Relaxed point defects in Mg2CuAlSe4 (Pmn21)

Each is one defect in a periodic cell, named by the atoms that it adds and removes. Nearby atoms may have rearranged, and its site needn't be the most stable one. Unless it was free, the lattice is the bulk crystal's, which may come from another functional.

Mg in place of one Se atom (Al6Cu6Mg13Se23, charge -2), loosely relaxed in r2SCAN:
48
Lattice="0 7.0465 -6.6775 8.1409 0 -6.6775 -8.1409 -7.0465 -6.6775" pbc="T T T"
Se 0.063 -0.762 -17.566
Al 0.118 1.727 -16.689
Cu 3.873 3.637 -15.167
Se -4.122 0.929 -14.423
Se 0.093 -5.842 -14.286
Se -0.065 1.002 -14.298
Se 3.981 0.966 -14.297
Se -2.099 -2.357 -14.201
Se 2.009 -2.417 -14.218
Se 6.112 4.764 -14.051
Al -4.085 -1.231 -13.453
Mg -2.112 2.229 -13.495
Mg -2.059 -4.813 -13.385
Cu -0.015 -1.244 -13.374
Mg 1.918 2.271 -13.395
Se 3.887 -1.205 -11.043
Se -4.086 -1.055 -11.05
Se -1.731 2.22 -10.961
Se 3.995 5.817 -11.028
Se 0.083 -1.231 -10.932
Se -2.218 -4.793 -10.844
Se 2.086 2.224 -10.794
Se 6.139 2.316 -10.816
Mg -4.288 1.748 -10.377
Cu -4.205 -6 -10.162
Mg 1.955 -3.045 -10.204
Mg -2.055 -2.355 -10.113
Mg -6.16 -2.259 -10.109
Al 0.132 1.006 -10.12
Cu 4.143 1.041 -10.133
Mg 1.913 4.693 -10.069
Mg 6.2 4.865 -10.118
Se 4.061 0.945 -7.659
Se -0.043 1.072 -7.705
Se -2.135 -2.322 -7.511
Se 2.016 4.713 -7.472
Se 1.861 -2.255 -7.38
Mg -2.117 2.243 -6.751
Mg 2.025 2.227 -6.762
Al -4.182 -1.286 -6.72
Al 3.974 -1.274 -6.749
Cu -0.207 -1.089 -6.557
Cu 0.081 6.024 -6.605
Mg -5.878 -4.778 -6.298
Se 1.921 2.277 -4.194
Se -0.192 -1.073 -4.129
Mg -2.309 -2.486 -3.332
Al -0.035 1.183 -3.325

Mg in place of one Se atom (Al6Cu6Mg13Se23, charge -4), loosely relaxed in r2SCAN:
48
Lattice="0 7.0465 -6.6775 8.1409 0 -6.6775 -8.1409 -7.0465 -6.6775" pbc="T T T"
Se -0.114 -0.996 -17.493
Al 0.338 1.409 -16.125
Mg -1.874 -0.04 -15.232
Se -2.474 -2.498 -14.323
Se 0.145 -5.768 -14.206
Se -4.197 0.983 -14.14
Se 6.115 4.683 -14.051
Se 1.305 -1.39 -14.043
Cu 0.08 0.751 -13.934
Mg 2.118 2.108 -13.5
Al -4.277 -1.269 -13.307
Mg -1.888 2.23 -13.306
Mg -1.987 -4.801 -13.215
Al 0.085 1.017 -11.583
Se 4.105 -1.245 -10.994
Se 2.099 -4.715 -10.896
Se -4.117 -1.208 -10.923
Se 4.088 5.896 -10.905
Se 6.188 2.025 -10.802
Se 2.189 2.205 -10.804
Se -1.958 -4.796 -10.659
Se -0.002 -1.206 -10.703
Se -1.947 2.198 -10.697
Mg 6.112 4.454 -10.262
Cu 4.074 0.934 -9.951
Cu -4.09 1.141 -9.978
Cu -4.034 -5.888 -9.892
Mg 2.085 -2.324 -9.921
Mg 2.076 4.561 -9.936
Mg -2.037 -2.332 -9.835
Mg -6.201 -2.149 -9.715
Se -3.919 0.8 -7.567
Se 0.191 1.088 -7.617
Se 4.139 0.98 -7.49
Se -1.865 -2.355 -7.306
Se 2.152 -2.36 -7.336
Se 1.862 4.729 -7.348
Al -4.327 -1.652 -6.86
Mg -5.979 -4.006 -6.787
Mg -1.882 2.054 -6.76
Al 4.112 -1.252 -6.658
Cu 0.094 -1.058 -6.596
Cu -0.11 6.042 -6.564
Mg 2.037 2.243 -6.548
Se 0.098 -1.095 -4.1
Se 2.06 2.362 -3.946
Mg -2.007 -2.41 -3.347
Al 0.101 1.137 -3.241

Mg in place of one Se atom (Al6Cu6Mg13Se23, charge +3, atomic moments summing to 0.5 μB), loosely relaxed in r2SCAN:
48
Lattice="0 7.0465 -6.6775 8.1409 0 -6.6775 -8.1409 -7.0465 -6.6775" pbc="T T T"
Se 0.023 -0.76 -17.596
Al -1.534 0.692 -16.208
Mg 1.875 -0.026 -15.822
Se 0.064 1.35 -14.415
Se 2.047 -2.073 -14.263
Se 3.993 1.087 -14.223
Se -3.923 1.156 -14.234
Se -1.942 -2.181 -14.103
Se 6.183 4.784 -13.985
Mg -1.937 -4.687 -13.454
Al -3.941 -1.084 -13.418
Cu 0.041 -0.881 -13.401
Mg -1.964 2.497 -13.263
Mg 2.044 2.451 -13.21
Mg -6.275 -2.426 -11.291
Se 4.121 -1.236 -11.024
Se -4.162 -1.008 -10.993
Se -0.056 -0.919 -10.972
Se -2.203 -4.548 -10.936
Se 4.11 5.878 -10.883
Se 6.069 2.253 -10.77
Se 2.045 2.271 -10.68
Se -2.001 2.405 -10.729
Cu 4.054 0.97 -10.052
Cu -4.007 -5.946 -10.025
Mg -2.046 -2.207 -10.009
Al -0.041 1.267 -10.029
Mg 2.03 4.741 -9.955
Mg 6.23 4.716 -10.016
Cu -3.593 0.933 -9.816
Mg 2.053 -1.294 -9.682
Mg -5.985 -4.542 -8.114
Se -8.043 -5.923 -7.685
Se 4.205 0.971 -7.624
Se 0.012 1.124 -7.634
Se -2.012 -2.172 -7.467
Se 2.136 -2.214 -7.357
Se 2.172 4.738 -7.314
Mg 2.156 2.143 -6.795
Al -4.049 -1.2 -6.71
Mg -2.005 2.32 -6.658
Cu 0.103 5.948 -6.667
Al 4.16 -1.178 -6.591
Cu 0.058 -1.098 -6.65
Se -0.001 -1.118 -4.232
Se 1.965 2.15 -4.129
Al -0.124 1.079 -3.385
Mg -2.012 -2.231 -3.173

Mg in place of one Se atom (Al6Cu6Mg13Se23, charge +1, atomic moments summing to 0.4 μB), relaxed in r2SCAN:
48
Lattice="0 7.0465 -6.6775 8.1409 0 -6.6775 -8.1409 -7.0465 -6.6775" pbc="T T T"
Se 0.047 -1.013 -17.591
Al 0.098 1.366 -16.982
Se 0.003 1.115 -14.491
Se -0.052 -6.003 -14.267
Se 4.051 0.91 -14.24
Se -4.211 1.006 -14.176
Se -2.047 -2.286 -14.074
Se 6.124 4.628 -14.091
Se 2.019 -2.475 -14.006
Mg -2.073 2.246 -13.531
Mg -2.093 -4.769 -13.359
Cu 0.076 -1.09 -13.4
Al -4.077 -1.216 -13.334
Mg 1.989 2.093 -13.316
Se 3.921 -1.393 -10.906
Se -4.097 -1.099 -10.93
Se 0.057 -1.014 -10.912
Se -2.063 2.36 -10.91
Se 4.069 5.857 -10.939
Se -2.155 -4.823 -10.79
Se 2.018 2.18 -10.751
Se 6.129 2.218 -10.744
Al -0.167 1.235 -10.179
Mg -2.022 -2.337 -10.078
Cu 4.175 0.949 -10.065
Mg 2.565 -3.772 -10.012
Cu -4.006 1.161 -10.016
Mg 2.033 4.687 -9.981
Mg 6.173 4.755 -9.983
Cu -4.166 -5.977 -9.939
Mg -6.127 -2.326 -9.931
Mg 2.011 -0.451 -9.223
Se 0.038 1.037 -7.735
Se 3.98 0.849 -7.592
Se 2.099 -2.451 -7.527
Se -2.074 -2.304 -7.472
Se 2.075 4.694 -7.425
Al -4.129 -1.33 -6.681
Cu 0.006 -1.216 -6.726
Al 4.123 -1.369 -6.629
Mg -2.056 2.159 -6.646
Mg 2.015 2.276 -6.621
Cu 0.021 5.834 -6.642
Mg -6.231 -4.935 -6.251
Se 0.029 -1.065 -4.269
Se 1.985 2.26 -4.073
Mg -1.991 -2.277 -3.308
Al 0.023 1.14 -3.304

Mg in place of one Se atom (Al6Cu6Mg13Se23, charge -1, atomic moments summing to 0.3 μB), loosely relaxed in r2SCAN:
48
Lattice="0 7.0465 -6.6775 8.1409 0 -6.6775 -8.1409 -7.0465 -6.6775" pbc="T T T"
Se 0.019 -0.851 -17.613
Al 0.14 1.594 -16.887
Cu 3.892 3.646 -15.203
Se 0.025 1.054 -14.448
Se 0.014 -5.886 -14.289
Se 4.018 0.936 -14.254
Se -4.16 1.004 -14.315
Se 2.008 -2.425 -14.164
Se -2.106 -2.297 -14.16
Se 6.038 4.721 -14.093
Mg -2.026 2.228 -13.579
Mg -2.099 -4.772 -13.378
Al -4.112 -1.196 -13.424
Cu 0.003 -1.167 -13.411
Mg 1.967 2.266 -13.38
Se 0.084 -1.222 -10.957
Se 3.91 -1.21 -11.034
Se -4.132 -1.017 -11.011
Se -1.731 2.197 -11.023
Se 3.987 5.867 -10.995
Se -2.189 -4.778 -10.818
Se 2.085 2.219 -10.793
Se 6.126 2.309 -10.789
Mg 2.001 -2.981 -10.211
Mg -4.215 1.676 -10.233
Cu -4.199 -5.963 -10.072
Mg -6.182 -2.283 -10.069
Mg -2.072 -2.309 -10.119
Al 0.131 1.008 -10.12
Cu 4.13 1.044 -10.11
Mg 1.923 4.69 -10.063
Mg 6.146 4.84 -10.08
Se -0.037 1.075 -7.712
Se 4.043 0.962 -7.643
Se -2.109 -2.316 -7.521
Se 2.021 4.719 -7.471
Se 1.899 -2.272 -7.402
Al -4.15 -1.31 -6.709
Al 3.966 -1.239 -6.713
Mg -2.09 2.221 -6.704
Mg 2.013 2.238 -6.74
Cu -0.182 -1.084 -6.582
Cu 0.05 5.966 -6.65
Mg -6.076 -4.809 -6.33
Se -0.165 -1.075 -4.16
Se 1.929 2.275 -4.164
Mg -2.256 -2.494 -3.39
Al -0.04 1.173 -3.334

Mg in place of one Se atom (Al6Cu6Mg13Se23, charge -3, atomic moments summing to 0.3 μB), loosely relaxed in r2SCAN:
48
Lattice="0 7.0465 -6.6775 8.1409 0 -6.6775 -8.1409 -7.0465 -6.6775" pbc="T T T"
Se -0.14 -1.006 -17.482
Al 0.378 1.339 -16.131
Mg -1.862 -0.045 -15.193
Se -2.472 -2.48 -14.306
Se 0.083 -5.806 -14.205
Se -4.206 1.006 -14.152
Se 1.645 -1.656 -14.081
Se 6.073 4.717 -14.054
Cu 0.131 0.73 -13.926
Mg 2.091 2.176 -13.47
Al -4.294 -1.255 -13.314
Mg -1.873 2.203 -13.302
Mg -2.028 -4.8 -13.186
Al 0.13 1.003 -11.571
Se 2.15 -4.741 -10.871
Se -4.103 -1.196 -10.933
Se 4.11 -1.209 -10.939
Se 4.056 5.893 -10.904
Se 0.005 -1.265 -10.811
Se 6.19 2.041 -10.803
Se 2.195 2.214 -10.788
Se -1.906 2.197 -10.718
Se -1.928 -4.819 -10.637
Mg 6.065 4.458 -10.241
Cu -4.009 1.124 -10.024
Cu -4.008 -5.911 -9.91
Mg -2.024 -2.346 -9.892
Mg 2.061 -2.345 -9.922
Mg -6.215 -2.198 -9.893
Cu 4.101 0.998 -9.925
Mg 2.051 4.568 -9.922
Se 0.154 1.075 -7.656
Se -3.901 0.959 -7.571
Se 4.113 0.993 -7.478
Se -2.029 -2.34 -7.333
Se 2.075 -2.319 -7.344
Se 1.842 4.736 -7.334
Mg -6.089 -4.212 -6.724
Al -4.173 -1.307 -6.718
Al 4.058 -1.239 -6.652
Mg -1.833 2.144 -6.731
Cu 0.002 -1.034 -6.583
Mg 2.004 2.228 -6.575
Cu -0.136 6.015 -6.555
Se 0.076 -1.097 -4.11
Se 2.059 2.319 -3.961
Mg -1.991 -2.42 -3.328
Al 0.084 1.129 -3.245

Mg in place of one Cu atom (Al6Cu5Mg13Se24, charge +1), relaxed in r2SCAN:
48
Lattice="0 7.0465 -6.6775 8.1409 0 -6.6775 -8.1409 -7.0465 -6.6775" pbc="T T T"
Se -0.001 -1.03 -17.548
Al 0.006 1.207 -16.735
Se 0.005 -5.924 -14.308
Se -4.037 1.02 -14.267
Se 4.056 1.037 -14.258
Se 0.002 1.241 -14.312
Se -2.133 -2.347 -14.157
Se 2.149 -2.333 -14.151
Se 6.077 4.774 -14.089
Al -4.115 -1.183 -13.367
Mg 0.001 -1.132 -13.411
Mg -2.064 -4.819 -13.349
Mg -2.087 2.359 -13.308
Mg 2.092 2.357 -13.309
Se -4.052 -1.111 -10.981
Se 4.078 -1.124 -10.97
Se 4.058 5.93 -10.969
Se 0.01 -1.036 -10.854
Se -2.012 -4.77 -10.778
Se 2.022 -4.769 -10.782
Se 6.13 2.25 -10.778
Se -2.015 2.28 -10.746
Se 2.023 2.28 -10.748
Mg -6.09 -2.323 -10.08
Mg 6.09 4.711 -10.088
Cu -4.065 -5.916 -10.028
Mg -2.049 -2.326 -9.995
Mg 2.074 -2.325 -9.987
Cu -4.069 1.13 -10.015
Cu 4.08 1.125 -10.016
Al 0.008 1.228 -9.998
Mg 2.024 4.753 -9.997
Se 4.048 1.025 -7.587
Se -0.002 1.126 -7.62
Se -2.032 -2.256 -7.43
Se 2.056 -2.266 -7.428
Se 2.026 4.779 -7.412
Mg -6.076 -4.807 -6.674
Al -4.017 -1.159 -6.674
Al 4.062 -1.181 -6.684
Cu 0.016 -1.114 -6.664
Mg -2.048 2.307 -6.677
Mg 2.039 2.306 -6.668
Cu -0.024 5.931 -6.652
Se 0.001 -1.041 -4.235
Se 2.02 2.264 -4.093
Al 0.007 1.175 -3.354
Mg -2.015 -2.292 -3.31

Al in place of one Se atom (Al7Cu6Mg12Se23, charge +1), loosely relaxed in r2SCAN:
48
Lattice="0 7.0465 -6.6775 8.1409 0 -6.6775 -8.1409 -7.0465 -6.6775" pbc="T T T"
Se 0.027 -1.154 -17.872
Al -0.247 1.069 -17.024
Al -0.884 0.489 -14.634
Se -3.717 1.118 -14.33
Se -1.828 -2.008 -14.226
Se 3.885 1.045 -14.188
Se 2.002 -2.205 -14.133
Se 6.049 4.754 -14.051
Mg -2.007 -4.756 -13.67
Al -3.964 -1.118 -13.405
Mg 1.643 1.951 -13.235
Cu 0.206 -0.936 -13.037
Mg -1.968 2.536 -12.938
Se -2.112 -4.659 -11.129
Se 4.012 -1.225 -10.959
Se -4.042 -1.073 -11.019
Se 4.048 5.966 -10.967
Se 1.893 -4.859 -10.805
Se 0.008 -1.049 -10.68
Se 1.938 2.231 -10.699
Se 6.072 2.226 -10.699
Se -2.076 2.282 -10.476
Mg 6.138 4.747 -10.205
Cu -4.009 -5.825 -10.124
Mg -6.114 -2.241 -10.075
Mg 2.022 4.727 -10.094
Mg -2.074 -2.351 -10.032
Cu 3.991 1.023 -10.04
Mg 2.02 -2.439 -9.907
Cu -4.209 1.11 -9.943
Al -0.022 1.188 -9.825
Se -8.003 -5.928 -7.696
Se 4.017 0.961 -7.617
Se -0.032 1.143 -7.453
Se 2.239 4.784 -7.529
Se -2.071 -2.249 -7.439
Se 1.994 -2.484 -7.338
Cu 0.089 5.848 -6.929
Mg -5.99 -4.692 -6.702
Al 3.996 -1.25 -6.675
Al -4.099 -1.178 -6.672
Cu 0.042 -1.169 -6.67
Mg 2.08 2.343 -6.666
Mg -2.173 2.289 -6.626
Se -0.031 -1.044 -4.231
Se 2.035 2.327 -4.096
Al 0.034 1.195 -3.408
Mg -2.046 -2.243 -3.235

Al in place of one Se atom (Al7Cu6Mg12Se23, charge +3), loosely relaxed in r2SCAN:
48
Lattice="0 7.0465 -6.6775 8.1409 0 -6.6775 -8.1409 -7.0465 -6.6775" pbc="T T T"
Se -0.003 -1.057 -17.535
Se 2.004 2.219 -17.37
Al -0.005 1.176 -16.648
Cu -0.038 -1.071 -15.114
Se -0.004 -5.96 -14.234
Se -4.104 1.061 -14.217
Se 4.07 1.058 -14.201
Se -0.004 1.206 -14.125
Se 6.077 4.718 -14.031
Se -1.939 -2.184 -13.899
Se 1.896 -2.18 -13.883
Mg -2.023 -4.792 -13.27
Al -4.114 -1.119 -13.28
Mg -2.171 2.382 -13.266
Mg 2.159 2.398 -13.238
Al -0.045 -0.852 -12.496
Se -4.055 -1.095 -10.884
Se 4.07 -1.086 -10.895
Se 4.061 5.918 -10.877
Se -2.003 -4.795 -10.678
Se 2.065 2.237 -10.707
Se 6.15 2.24 -10.714
Se -2.053 2.284 -10.726
Al -0.004 1.273 -10.08
Cu -4.086 -5.926 -9.984
Mg -6.086 -2.357 -9.993
Mg 6.067 4.669 -10.014
Mg -2.176 -2.406 -9.895
Cu -4.062 1.135 -9.928
Cu 4.13 1.141 -9.905
Mg 2.011 4.734 -9.938
Mg 2.348 -2.506 -9.803
Se 0.004 1.015 -7.711
Se 4.096 1.035 -7.494
Se -2.114 -2.243 -7.381
Se 2.119 4.708 -7.353
Se 2.044 -2.232 -7.338
Cu 0.023 5.822 -6.866
Mg -6.147 -4.779 -6.601
Al 4.103 -1.173 -6.597
Al -4.083 -1.106 -6.594
Cu -0.039 -1.134 -6.604
Mg -1.985 2.245 -6.632
Mg 2.022 2.22 -6.63
Se 0.004 -1.047 -4.191
Se 2.011 2.26 -4.03
Al 0.013 1.158 -3.277
Mg -2.001 -2.274 -3.248

Al in place of one Se atom (Al7Cu6Mg12Se23, charge +5), loosely relaxed in r2SCAN:
48
Lattice="0 7.0465 -6.6775 8.1409 0 -6.6775 -8.1409 -7.0465 -6.6775" pbc="T T T"
Se -0.129 -0.872 -17.181
Al -2.263 -0.196 -16.075
Se -2.06 -2 -14.31
Se -3.739 1.048 -14.297
Se 3.915 1.045 -14.266
Se 0.02 -5.811 -14.132
Se 2.023 -2.112 -14.095
Se 6.098 4.772 -13.869
Mg -2.152 -4.535 -13.578
Al -4.045 -1.153 -13.202
Cu -0.079 -1.558 -13.091
Mg 2.372 2.538 -13.017
Mg -2.299 2.659 -12.88
Al 0.143 -5.764 -11.552
Mg 6.262 4.436 -11.278
Se 2.216 -4.805 -11.062
Se 4.121 -1.199 -10.876
Se -3.948 -1.145 -10.863
Se 4.092 5.844 -10.877
Se -1.968 -4.835 -10.84
Se 0.057 -1.086 -10.806
Se 6.078 2.029 -10.775
Se 2.042 2.288 -10.568
Se -1.955 2.276 -10.474
Cu -4.22 -5.935 -10.101
Mg 2.087 -2.404 -9.996
Cu -4.033 1.095 -10.004
Mg -1.927 -2.336 -9.876
Mg -6.018 -2.22 -9.932
Cu 3.99 1 -9.932
Al 0.072 1.119 -9.886
Mg 2.016 4.681 -9.688
Se 0.083 1.061 -7.51
Se 4.025 1.111 -7.521
Se 2.044 -2.251 -7.383
Se -2.05 -2.191 -7.336
Se 2 4.917 -7.139
Mg -5.899 -4.559 -6.982
Mg -2.07 2.054 -6.759
Al 4.012 -1.093 -6.703
Al -4.086 -1.115 -6.58
Mg 2.015 2.368 -6.559
Cu 0.022 -1.14 -6.529
Cu -0.075 6.083 -6.402
Se 0.113 -1.115 -4.104
Se 1.96 2.344 -3.951
Al -0.006 1.103 -3.379
Mg -1.951 -2.27 -3.186

Al in place of one Se atom (Al7Cu6Mg12Se23, charge -1), relaxed in r2SCAN:
48
Lattice="0 7.0465 -6.6775 8.1409 0 -6.6775 -8.1409 -7.0465 -6.6775" pbc="T T T"
Se 0.04 -1.147 -17.845
Se 1.918 2.212 -17.387
Al -0.13 0.986 -16.701
Se -0.091 -5.89 -14.368
Se -4.199 1.139 -14.285
Se -1.892 -1.947 -14.187
Al -0.481 0.598 -14.249
Se 4.068 1.006 -14.226
Se 6.051 4.786 -14.122
Mg -2.076 -4.561 -13.476
Al -4.02 -1.062 -13.436
Mg 1.812 1.847 -13.241
Mg -2.134 2.346 -13.206
Cu 1.018 -0.703 -13.012
Se 4.027 -1.156 -10.964
Se -4.022 -1.107 -11.023
Se 4.073 5.995 -10.977
Se -2.034 -4.735 -10.939
Se 0.055 -1.051 -10.783
Se 6.071 2.307 -10.771
Se 1.98 2.294 -10.692
Se -2.072 2.312 -10.607
Cu -4.05 -5.807 -10.053
Mg -6.098 -2.243 -10.055
Mg 2.033 4.782 -10.088
Mg 6.156 4.813 -10.098
Mg -2.018 -2.358 -10.014
Cu -4.144 1.115 -9.986
Cu 4.037 1.098 -10.017
Al -0.026 1.199 -9.965
Mg 2.035 -2.4 -9.897
Se 4.045 1.029 -7.584
Se -0.008 1.129 -7.566
Se -5.911 -2.439 -7.477
Se 2.17 4.783 -7.525
Se -1.99 -2.263 -7.424
Se 2.059 -2.471 -7.331
Cu 0.057 5.885 -6.898
Al -4.004 -1.212 -6.7
Cu 0.086 -1.156 -6.693
Al 4.026 -1.209 -6.686
Mg -2.082 2.325 -6.688
Mg 2.04 2.346 -6.708
Mg -6.212 -4.818 -6.574
Se -0.018 -0.989 -4.244
Se 1.992 2.328 -4.136
Al -0.016 1.248 -3.397
Mg -2.036 -2.257 -3.319

Al in place of one Se atom (Al7Cu6Mg12Se23, charge -3), loosely relaxed in r2SCAN:
48
Lattice="0 7.0465 -6.6775 8.1409 0 -6.6775 -8.1409 -7.0465 -6.6775" pbc="T T T"
Se -0.123 -1.147 -17.59
Al 2.238 2.19 -17.447
Al 0.112 1.212 -16.761
Mg 2.092 2.329 -14.806
Se 0.025 -5.916 -14.321
Se -4.07 1.012 -14.282
Se -0.08 1.069 -14.257
Se 2.072 -2.191 -14.202
Se -2.056 -2.306 -14.076
Se 4.194 0.998 -14.066
Se 6.041 4.786 -14.097
Mg -1.983 -4.747 -13.269
Al -4.046 -1.162 -13.318
Cu 0.011 -1.12 -13.284
Mg -2.053 2.241 -13.258
Se -3.945 -1.198 -10.936
Se 4.044 -1.071 -10.913
Se -0.017 -0.96 -10.86
Se 4.034 5.89 -10.931
Se 2.033 2.327 -10.834
Se -2.097 -4.864 -10.748
Se -1.985 2.258 -10.683
Se 6.102 2.254 -10.741
Mg 1.957 -2.364 -10.062
Mg -6.119 -2.184 -10.083
Cu -4.133 -5.944 -10.025
Mg -1.902 -2.442 -9.983
Cu 3.98 1.187 -9.977
Al 0.097 1.273 -10.031
Mg 1.987 4.692 -10.009
Mg 6.064 4.69 -9.958
Cu -4.051 1.078 -9.819
Se 0.038 1.169 -7.596
Se 4.117 1.061 -7.531
Se -2.065 -2.339 -7.377
Se 2.025 -2.157 -7.387
Se 2.073 4.79 -7.405
Al 4.018 -1.171 -6.652
Mg 2.084 2.323 -6.653
Cu -0.025 5.929 -6.651
Mg -6.092 -4.634 -6.635
Al -4.068 -1.213 -6.618
Cu -0.051 -1.095 -6.635
Mg -1.992 2.345 -6.627
Se -0.06 -1.05 -4.186
Se 1.971 2.303 -4.079
Mg -2.13 -2.345 -3.323
Al -0.027 1.185 -3.337

Al in place of one Se atom (Al7Cu6Mg12Se23, charge +2, atomic moments summing to 0.4 μB), relaxed in r2SCAN:
48
Lattice="0 7.0465 -6.6775 8.1409 0 -6.6775 -8.1409 -7.0465 -6.6775" pbc="T T T"
Se 0.003 -1.128 -17.775
Al -0.174 1.093 -16.959
Al -1.024 0.367 -14.536
Se -3.776 1.056 -14.307
Se 2.052 -2.266 -14.156
Se -1.947 -2.104 -14.249
Se 3.932 1.049 -14.245
Se 6.051 4.755 -14.05
Mg -1.992 -4.796 -13.551
Al -4.045 -1.166 -13.359
Mg 1.984 2.31 -13.245
Cu 0.115 -1.333 -13.107
Mg -2.123 2.607 -13
Se -2.08 -4.689 -10.992
Se 4.022 -1.194 -10.97
Se -4.063 -1.078 -10.992
Se 4.042 5.944 -10.965
Se 1.917 -4.832 -10.759
Se -0.017 -1.018 -10.783
Se 6.103 2.19 -10.753
Se 1.978 2.251 -10.724
Se -2.058 2.316 -10.546
Mg 6.101 4.677 -10.242
Cu -4.006 -5.882 -10.087
Mg -6.112 -2.303 -10.087
Mg 2.008 -2.369 -9.971
Mg -2.071 -2.314 -10.025
Cu 4.031 1.049 -10.037
Cu -4.141 1.144 -9.999
Mg 2.015 4.737 -10.046
Al -0.013 1.216 -9.911
Se -8.021 -5.939 -7.674
Se 4.054 1.006 -7.616
Se -2.07 -2.195 -7.454
Se -0.01 1.153 -7.54
Se 2.153 4.773 -7.476
Se 2.001 -2.319 -7.405
Cu 0.035 5.861 -6.842
Mg -6.023 -4.733 -6.673
Al -4.1 -1.153 -6.67
Al 4.031 -1.195 -6.676
Cu 0.009 -1.101 -6.656
Mg -2.121 2.278 -6.664
Mg 2.077 2.312 -6.661
Se -0.016 -1.053 -4.235
Se 2.048 2.281 -4.095
Al 0.041 1.173 -3.397
Mg -2.039 -2.219 -3.241

Al in place of one Se atom (Al7Cu6Mg12Se23, charge +4, atomic moments summing to 0.5 μB), loosely relaxed in r2SCAN:
48
Lattice="0 7.0465 -6.6775 8.1409 0 -6.6775 -8.1409 -7.0465 -6.6775" pbc="T T T"
Se -0.032 -0.968 -17.287
Al -1.985 -0.028 -15.829
Se -2.098 -2.025 -14.27
Se 3.97 1.034 -14.267
Se -4.023 1.089 -14.211
Se -0.008 -5.815 -14.132
Se 2.009 -2.093 -14.113
Se 6.08 4.749 -13.865
Mg -2.203 -4.552 -13.639
Al -4.1 -1.141 -13.223
Cu -0.092 -1.523 -13.119
Mg 2.356 2.488 -13.058
Mg -2.312 2.54 -12.999
Al 0.067 -5.799 -11.496
Mg 6.226 4.479 -11.201
Se -2.018 -4.731 -10.99
Se 2.097 -4.787 -10.908
Se 4.119 -1.217 -10.901
Se -3.972 -1.123 -10.877
Se 4.144 5.905 -10.852
Se 0.06 -1.041 -10.831
Se 6.131 2.045 -10.746
Se 2.052 2.29 -10.597
Se -1.962 2.286 -10.55
Cu -4.02 -5.905 -10.013
Mg 2.063 -2.353 -9.961
Mg -5.99 -2.3 -9.96
Cu 4.016 0.997 -9.975
Cu -4.045 1.119 -10.022
Mg -1.929 -2.31 -9.932
Al 0.059 1.154 -9.905
Mg 2.084 4.713 -9.767
Se 3.996 1.048 -7.563
Se 0.065 1.051 -7.529
Se 2.035 -2.273 -7.36
Se -2.046 -2.246 -7.369
Se 1.997 4.86 -7.209
Mg -6.013 -4.503 -6.797
Mg -2.048 2.082 -6.713
Al -4.069 -1.146 -6.607
Al 4.004 -1.116 -6.636
Mg 2.021 2.34 -6.577
Cu 0.001 -1.153 -6.528
Cu -0.044 6.063 -6.426
Se 0.103 -1.114 -4.098
Se 2.054 2.273 -3.974
Al 0.06 1.108 -3.345
Mg -1.957 -2.281 -3.178

Al in place of one Se atom (Al7Cu6Mg12Se23, charge -2, atomic moments summing to 0.3 μB), loosely relaxed in r2SCAN:
48
Lattice="0 7.0465 -6.6775 8.1409 0 -6.6775 -8.1409 -7.0465 -6.6775" pbc="T T T"
Se -0.107 -1.045 -17.571
Al 2.198 2.145 -17.462
Al -0.017 1.286 -16.688
Mg 2.126 2.232 -14.71
Se 0.018 -5.913 -14.318
Se -4.075 1.024 -14.299
Se 2.065 -2.177 -14.191
Se -0.094 1.052 -14.231
Se -2.099 -2.306 -14.065
Se 6.076 4.773 -14.092
Mg -2.013 -4.763 -13.295
Cu -0.029 -1.164 -13.283
Al -4.085 -1.145 -13.328
Mg -2.069 2.248 -13.26
Se 4.021 5.887 -10.957
Se 4.093 -1.108 -10.925
Se -4.048 -1.048 -10.932
Se -0.013 -1.04 -10.855
Se 2.041 2.28 -10.858
Se -2.152 -4.777 -10.755
Se -1.924 2.257 -10.694
Se 6.113 2.28 -10.721
Mg -6.151 -2.209 -10.078
Cu -4.148 -5.949 -10.041
Mg -2.039 -2.339 -9.993
Mg 2.038 -2.314 -10.033
Al 0.127 1.212 -10.026
Cu 4.001 1.171 -9.999
Mg 2 4.651 -10.01
Mg 6.076 4.739 -9.96
Cu -3.997 1.242 -9.788
Se 4.103 1.013 -7.551
Se 0.06 1.123 -7.602
Se -2.06 -2.349 -7.393
Se 2.028 -2.25 -7.419
Se -3.893 0.987 -7.37
Se 2.053 4.777 -7.403
Mg -6.09 -4.628 -6.695
Al 4.034 -1.219 -6.678
Mg 2.092 2.305 -6.664
Al -4.05 -1.232 -6.632
Cu -0.031 -1.131 -6.641
Mg -1.938 2.342 -6.606
Cu -0.013 5.943 -6.635
Se -0.021 -1.045 -4.2
Se 1.966 2.315 -4.089
Mg -2.055 -2.349 -3.313
Al -0.023 1.186 -3.336

Al in place of one Cu atom (Al7Cu5Mg12Se24, charge +2), loosely relaxed in r2SCAN:
48
Lattice="0 7.0465 -6.6775 8.1409 0 -6.6775 -8.1409 -7.0465 -6.6775" pbc="T T T"
Se 0.002 -1.05 -17.594
Al 0.007 1.155 -16.755
Se 0.005 -5.945 -14.315
Se 4.055 1.046 -14.262
Se -4.058 1.052 -14.264
Se 0.002 1.112 -14.263
Se -1.996 -2.262 -14.103
Se 2.005 -2.262 -14.103
Se 6.082 4.764 -14.093
Al 0.001 -1.109 -13.374
Mg -2.034 -4.834 -13.323
Al -4.108 -1.135 -13.338
Mg -2.108 2.361 -13.298
Mg 2.114 2.371 -13.297
Se -4.056 -1.108 -10.959
Se 4.069 -1.112 -10.96
Se 0.01 -1.027 -10.964
Se 4.07 5.931 -10.963
Se 2.012 -4.784 -10.75
Se 6.127 2.25 -10.773
Se -2.03 2.289 -10.754
Se -2 -4.785 -10.747
Se 2.037 2.288 -10.749
Mg -6.113 -2.333 -10.102
Mg 6.108 4.708 -10.11
Cu -4.071 -5.92 -10.03
Mg -2.062 -2.34 -10.013
Mg 2.09 -2.338 -9.99
Cu -4.066 1.131 -10.01
Cu 4.087 1.131 -9.993
Al 0.008 1.283 -10.027
Mg 2.025 4.769 -10.006
Se -0.002 1.1 -7.66
Se 4.068 1.036 -7.572
Se -2.083 -2.265 -7.452
Se 2.037 -2.261 -7.44
Se 2.094 4.76 -7.422
Al 4.07 -1.181 -6.684
Cu -0.014 -1.127 -6.674
Mg -2.031 2.301 -6.678
Mg 2.037 2.284 -6.671
Cu 0.008 5.897 -6.704
Mg -6.119 -4.818 -6.644
Al -4.035 -1.123 -6.65
Se -0.003 -1.04 -4.25
Se 2.023 2.261 -4.09
Al 0.006 1.173 -3.361
Mg -2.012 -2.279 -3.306
